Relaxed structures from a DFT study of Zr(NMe2)4 adsorbed on Si(111), with one H on each top Si atom

They can include metastable forms and reference structures, such as a clean host or a free molecule. Learned potentials proposed many of the starting structures, and made any amorphous part.

A slab (C8H42N4Si54Zr), relaxed in r2SCAN+rVV10 with the first 27 atoms held:
109
Lattice="11.531 0 0 -5.7655 9.9862 0 0 0 34" pbc="T T F"
H 1.922 1.11 5
H 5.766 1.11 5
H 9.609 1.11 5
H 0 4.438 5
H 3.844 4.438 5
H 7.687 4.438 5
H -1.922 7.767 5
H 1.922 7.767 5
H 5.766 7.767 5
Si 1.922 1.11 6.496
Si 5.766 1.11 6.496
Si 9.609 1.11 6.496
Si 0 4.438 6.496
Si 3.844 4.438 6.496
Si 7.687 4.438 6.496
Si -1.922 7.767 6.496
Si 1.922 7.767 6.496
Si 5.766 7.767 6.496
Si 0 0 7.28
Si 3.844 0 7.28
Si 7.687 0 7.28
Si -1.922 3.329 7.28
Si 1.922 3.329 7.28
Si 5.766 3.329 7.28
Si -3.844 6.657 7.28
Si 0 6.657 7.28
Si 3.844 6.657 7.28
Si -0.001 0.003 9.631
Si -1.917 3.322 9.627
Si 1.92 3.329 9.63
Si 5.767 3.33 9.63
Si 0.003 6.665 9.625
Si 3.847 6.657 9.632
Si 7.679 6.656 9.626
Si -1.921 9.985 9.63
Si 1.921 9.985 9.632
Si 0.004 2.218 10.433
Si 3.844 2.219 10.409
Si 7.69 2.218 10.416
Si -1.921 5.548 10.377
Si 5.764 5.545 10.434
Si 1.921 5.55 10.41
Si -3.846 8.874 10.41
Si -0.001 8.88 10.431
Si 3.844 8.877 10.42
Si -1.921 5.551 12.709
Si 0.011 2.219 12.795
Si 3.843 2.219 12.755
Si 7.693 2.219 12.768
Si 5.76 5.538 12.797
Si 1.919 5.553 12.758
Si -3.847 8.871 12.758
Si -0.003 8.884 12.792
Si 3.845 8.876 12.774
Si 1.94 1.096 13.536
Si 5.765 1.127 13.538
Si 9.612 1.109 13.54
Si 3.823 4.429 13.538
Si 7.713 4.443 13.512
Si -0.013 4.457 13.509
Si -1.93 7.75 13.509
Si 1.923 7.766 13.537
Si 5.767 7.765 13.539
H 2.009 1.067 15.03
H 9.598 1.103 15.038
H 5.747 1.176 15.034
H 3.759 4.391 15.032
H -0.066 4.53 14.999
H 7.81 4.459 15.001
H -1.963 7.679 15.001
H 1.935 7.751 15.034
H 5.773 7.784 15.036
H 0.542 2.45 16.128
H 5.668 5.012 16.13
H -0.253 9.149 16.203
H 6.245 3.383 16.492
H 1.561 3.778 16.7
C 5.837 4.29 16.945
H -1.893 9.205 16.862
C 1.047 2.866 17.014
H 0.947 0.139 17.12
H 7.214 0.791 17.119
C -0.837 9.31 17.123
H 3.719 5.897 17.411
N 1.983 1.932 17.581
H 6.613 4.727 17.595
N 5.18 0.623 17.694
H 0.252 3.144 17.727
N 4.62 4.001 17.661
H -0.575 8.497 17.817
C 1.357 0.69 17.982
C 6.576 0.827 18.016
Zr 3.918 2.148 18.237
C 4.018 5.197 18.208
H 2.082 0.03 18.476
H 6.732 1.809 18.483
H 6.952 0.069 18.72
H 0.532 0.855 18.693
H 3.117 4.955 18.782
H 4.702 5.735 18.881
H 1.944 3.225 20.226
N 3.733 2.123 20.298
H 5.436 0.978 20.736
C 2.639 2.802 20.958
C 4.625 1.501 21.249
H 2.061 2.114 21.596
H 2.988 3.624 21.603
H 4.099 0.762 21.875
H 5.077 2.236 21.933

A slab (C8H42N4Si54Zr), relaxed in r2SCAN+rVV10 with the first 27 atoms held:
109
Lattice="11.531 0 0 -5.7655 9.9862 0 0 0 34" pbc="T T F"
H 1.922 1.11 5
H 5.766 1.11 5
H 9.609 1.11 5
H 0 4.438 5
H 3.844 4.438 5
H 7.687 4.438 5
H -1.922 7.767 5
H 1.922 7.767 5
H 5.766 7.767 5
Si 1.922 1.11 6.496
Si 5.766 1.11 6.496
Si 9.609 1.11 6.496
Si 0 4.438 6.496
Si 3.844 4.438 6.496
Si 7.687 4.438 6.496
Si -1.922 7.767 6.496
Si 1.922 7.767 6.496
Si 5.766 7.767 6.496
Si 0 0 7.28
Si 3.844 0 7.28
Si 7.687 0 7.28
Si -1.922 3.329 7.28
Si 1.922 3.329 7.28
Si 5.766 3.329 7.28
Si -3.844 6.657 7.28
Si 0 6.657 7.28
Si 3.844 6.657 7.28
Si 0.002 0.002 9.629
Si 7.687 0 9.627
Si -1.922 3.334 9.626
Si 1.922 3.329 9.633
Si 5.762 3.327 9.63
Si -3.844 6.657 9.633
Si 0.003 6.654 9.631
Si 3.845 6.652 9.627
Si -1.927 9.984 9.626
Si -0.004 2.223 10.414
Si 3.843 2.213 10.419
Si 7.69 2.222 10.405
Si -1.92 5.549 10.425
Si 1.927 5.548 10.428
Si 5.766 5.545 10.422
Si -3.845 8.875 10.424
Si -0.004 8.876 10.404
Si 3.846 8.872 10.402
Si -0.004 8.878 12.749
Si 3.845 8.871 12.747
Si -0.006 2.225 12.764
Si 3.84 2.207 12.772
Si 7.691 2.221 12.751
Si -1.916 5.549 12.782
Si 1.934 5.548 12.786
Si 5.764 5.54 12.776
Si -3.849 8.879 12.779
Si 1.906 1.115 13.535
Si 5.778 1.106 13.514
Si 9.605 1.099 13.508
Si 0.011 4.441 13.541
Si 3.851 4.417 13.543
Si 7.691 4.434 13.533
Si -1.92 7.772 13.534
Si 1.918 7.782 13.514
Si 5.759 7.762 13.532
H 5.835 1.097 15.006
H 9.577 1.053 15
H 1.852 1.163 15.028
H 0.052 4.437 15.038
H 3.858 4.351 15.037
H 7.679 4.424 15.03
H -1.905 7.776 15.032
H 5.748 7.773 15.03
H 1.899 7.855 15.005
H 3.697 0.49 16.146
H -1.661 3.346 16.193
H 3.459 6.265 16.16
H 1.748 5.984 16.491
H 4.348 2.017 16.755
H -0.872 1.919 16.871
C 3.778 1.13 17.039
C 2.734 6.043 16.959
H -4.352 9.738 17.01
C -1.247 2.914 17.118
H -0.972 5.619 17.09
H 5.151 4.926 17.417
N 2.484 1.504 17.546
N 3.052 4.811 17.637
H 2.738 6.911 17.64
N -0.194 3.731 17.664
H 4.365 0.562 17.78
H 9.445 2.8 17.822
C 1.67 0.358 17.894
C -0.641 5.07 17.986
Zr 1.747 3.311 18.19
C 4.384 4.831 18.202
H 0.725 0.677 18.355
H 0.169 5.656 18.441
H -3.59 9.685 18.615
H 4.59 3.905 18.75
H -1.479 5.064 18.7
H 4.525 5.667 18.904
H 3.566 1.966 20.203
N 1.826 3.142 20.251
H 0.091 4.248 20.669
C 2.892 2.434 20.926
C 0.896 3.723 21.191
H 2.501 1.635 21.576
H 3.493 3.102 21.564
H 0.429 2.957 21.829
H 1.386 4.445 21.863

A slab (C8H42N4Si54Zr), relaxed in r2SCAN+rVV10 with the first 27 atoms held:
109
Lattice="11.531 0 0 -5.7655 9.9862 0 0 0 34" pbc="T T F"
H 1.922 1.11 5
H 5.766 1.11 5
H 9.609 1.11 5
H 0 4.438 5
H 3.844 4.438 5
H 7.687 4.438 5
H -1.922 7.767 5
H 1.922 7.767 5
H 5.766 7.767 5
Si 1.922 1.11 6.496
Si 5.766 1.11 6.496
Si 9.609 1.11 6.496
Si 0 4.438 6.496
Si 3.844 4.438 6.496
Si 7.687 4.438 6.496
Si -1.922 7.767 6.496
Si 1.922 7.767 6.496
Si 5.766 7.767 6.496
Si 0 0 7.28
Si 3.844 0 7.28
Si 7.687 0 7.28
Si -1.922 3.329 7.28
Si 1.922 3.329 7.28
Si 5.766 3.329 7.28
Si -3.844 6.657 7.28
Si 0 6.657 7.28
Si 3.844 6.657 7.28
Si 3.844 -0.001 9.626
Si 7.689 0.004 9.631
Si 1.919 3.328 9.629
Si 5.769 3.332 9.627
Si 9.608 3.328 9.633
Si -3.841 6.654 9.63
Si 0.004 6.652 9.626
Si 3.844 6.657 9.633
Si 5.761 9.983 9.627
Si -0.001 2.213 10.415
Si 3.846 2.222 10.401
Si 7.685 2.222 10.427
Si -1.916 5.548 10.42
Si 1.924 5.545 10.424
Si 5.768 5.549 10.422
Si -3.846 8.875 10.405
Si 0.003 8.872 10.402
Si 3.842 8.876 10.425
Si 3.847 2.221 12.745
Si 0.001 8.87 12.746
Si -0.002 2.209 12.766
Si 7.681 2.227 12.784
Si -1.909 5.548 12.773
Si 1.923 5.54 12.779
Si 5.773 5.549 12.777
Si -3.846 8.876 12.752
Si 3.84 8.879 12.782
Si 1.935 1.108 13.508
Si 5.754 1.095 13.511
Si 9.601 1.116 13.541
Si 0.005 4.42 13.537
Si 3.851 4.433 13.532
Si 7.702 4.451 13.544
Si -1.924 7.776 13.514
Si 1.916 7.763 13.533
Si 5.768 7.769 13.533
H 5.698 1.037 15.002
H 1.991 1.107 15
H 9.579 1.156 15.037
H -0.006 4.354 15.03
H 3.848 4.417 15.029
H 7.755 4.487 15.038
H -1.941 7.829 15.007
H 1.904 7.774 15.031
H 5.783 7.765 15.031
H 6.272 3.191 16.146
H -0.136 0.24 16.159
H -0.4 6.268 16.182
H 7.353 1.837 16.48
H -2.055 6.04 16.76
H 0.682 1.636 16.871
C 6.814 2.666 16.948
H 3.312 9.644 17.027
C 0.016 0.799 17.097
H 1.393 4.703 17.08
C -1.006 6.01 17.065
H 6.599 5.318 17.418
N 10.302 1.278 17.641
H 6.05 2.24 17.62
N 7.726 3.543 17.637
N -0.668 4.708 17.58
H 0.537 0.124 17.793
H -0.837 6.807 17.808
C 9.376 0.205 17.936
C 0.727 4.604 17.952
Zr 9.673 3.151 18.199
C 7.051 4.691 18.203
H 8.456 0.596 18.392
H 0.937 3.629 18.412
H 4.037 9.46 18.638
H 1.018 5.375 18.681
H 7.753 5.322 18.759
H 6.249 4.4 18.897
N -1.754 3.254 20.264
H -1.72 5.355 20.262
H 9.812 1.188 20.638
C -1.745 4.518 20.967
C 9.805 2.137 21.18
H -2.633 4.643 21.605
H -0.862 4.614 21.619
H -0.829 2.158 21.819
H 8.932 2.133 21.852

A slab (C8H42N4Si54Zr), relaxed in r2SCAN+rVV10 with the first 27 atoms held:
109
Lattice="11.531 0 0 -5.7655 9.9862 0 0 0 34" pbc="T T F"
H 1.922 1.11 5
H 5.766 1.11 5
H 9.609 1.11 5
H 0 4.438 5
H 3.844 4.438 5
H 7.687 4.438 5
H -1.922 7.767 5
H 1.922 7.767 5
H 5.766 7.767 5
Si 1.922 1.11 6.496
Si 5.766 1.11 6.496
Si 9.609 1.11 6.496
Si 0 4.438 6.496
Si 3.844 4.438 6.496
Si 7.687 4.438 6.496
Si -1.922 7.767 6.496
Si 1.922 7.767 6.496
Si 5.766 7.767 6.496
Si 0 0 7.28
Si 3.844 0 7.28
Si 7.687 0 7.28
Si -1.922 3.329 7.28
Si 1.922 3.329 7.28
Si 5.766 3.329 7.28
Si -3.844 6.657 7.28
Si 0 6.657 7.28
Si 3.844 6.657 7.28
Si 0 0 9.627
Si 3.845 0.002 9.629
Si 1.922 3.334 9.627
Si 5.766 3.33 9.633
Si 9.606 3.328 9.63
Si -3.842 6.653 9.627
Si 0 6.657 9.633
Si 3.847 6.654 9.631
Si 1.916 9.985 9.626
Si 0.002 2.222 10.405
Si 3.84 2.223 10.415
Si 7.686 2.213 10.419
Si -1.921 5.545 10.422
Si 1.924 5.549 10.426
Si 5.771 5.549 10.428
Si -3.841 8.873 10.401
Si -0.002 8.875 10.424
Si 3.84 8.877 10.402
Si -3.841 8.872 12.745
Si 3.839 8.879 12.747
Si 0.004 2.221 12.752
Si 3.838 2.225 12.765
Si 7.684 2.208 12.772
Si -1.923 5.541 12.776
Si 1.929 5.55 12.783
Si 5.778 5.549 12.786
Si -0.005 8.879 12.779
Si 1.918 1.099 13.508
Si 5.75 1.115 13.537
Si 9.621 1.107 13.514
Si 0.004 4.435 13.533
Si 3.856 4.442 13.541
Si 7.694 4.418 13.543
Si -1.928 7.763 13.532
Si 1.924 7.773 13.534
Si 5.761 7.784 13.512
H 1.89 1.05 15
H 9.675 1.096 15.007
H 5.699 1.159 15.03
H -0.009 4.425 15.03
H 3.9 4.438 15.037
H 7.702 4.353 15.037
H -1.939 7.774 15.029
H 1.94 7.779 15.031
H 5.74 7.863 15.002
H 7.314 6.284 16.144
H 7.557 0.54 16.177
H 2.193 3.322 16.164
H 5.6 6.008 16.46
H 8.189 2.083 16.767
H 2.99 1.916 16.877
C 6.581 6.073 16.939
H 2.851 5.619 17.022
C 7.633 1.189 17.063
C 2.603 2.913 17.101
H -0.467 9.756 17.066
H -2.539 4.958 17.441
N 6.336 1.548 17.574
N 3.643 3.75 17.64
N 6.89 4.852 17.638
H 6.578 6.952 17.606
H 8.233 0.638 17.806
H 1.758 2.804 17.799
C 5.544 0.393 17.94
C 3.18 5.091 17.932
Zr 5.581 3.356 18.194
C 8.215 4.879 18.218
H 4.595 0.7 18.398
H 3.98 5.693 18.382
H 2.336 5.09 18.637
H 0.298 9.739 18.669
H 8.413 3.961 18.783
H -3.181 5.726 18.908
H 7.389 2.067 20.26
N 5.625 3.208 20.258
H 3.856 4.278 20.629
C 6.69 2.53 20.963
C 4.661 3.776 21.172
H 6.301 1.73 21.613
H 7.264 3.216 21.605
H 4.199 3.005 21.808
H 5.12 4.515 21.848

The free adsorbate (C8H24N4Zr), relaxed in r2SCAN+rVV10:
37
C8H24N4Zr
Zr 0.03 -0.04 -0.07
C -2.544 -1.445 -0.371
N -1.857 -0.261 -0.845
C -2.696 0.571 -1.672
H -3.443 -1.196 0.213
H -2.858 -2.099 -1.198
H -1.891 -2.038 0.282
H -3.039 0.038 -2.572
H -2.147 1.457 -1.994
H -3.598 0.904 -1.135
C 0.695 -0.732 2.952
N -0.149 -0.062 1.992
C -1.249 0.626 2.631
H 0.136 -1.477 3.541
H 1.512 -1.257 2.451
H 1.142 -0.026 3.67
H -1.906 1.086 1.884
H -0.902 1.424 3.305
H -1.868 -0.059 3.231
C 1.102 -2.742 -1.485
N 1.276 -1.536 -0.714
C 2.647 -1.327 -0.299
H 0.056 -2.858 -1.775
H 1.398 -3.636 -0.917
H 1.706 -2.729 -2.405
H 2.743 -0.389 0.268
H 3.016 -2.135 0.35
H 3.333 -1.25 -1.156
C 0.36 3.027 -0.027
N 0.715 1.798 -0.702
C 1.676 2.019 -1.759
H -0.356 2.835 0.778
H 1.236 3.519 0.422
H -0.102 3.749 -0.717
H 1.941 1.076 -2.243
H 1.278 2.691 -2.534
H 2.604 2.477 -1.382
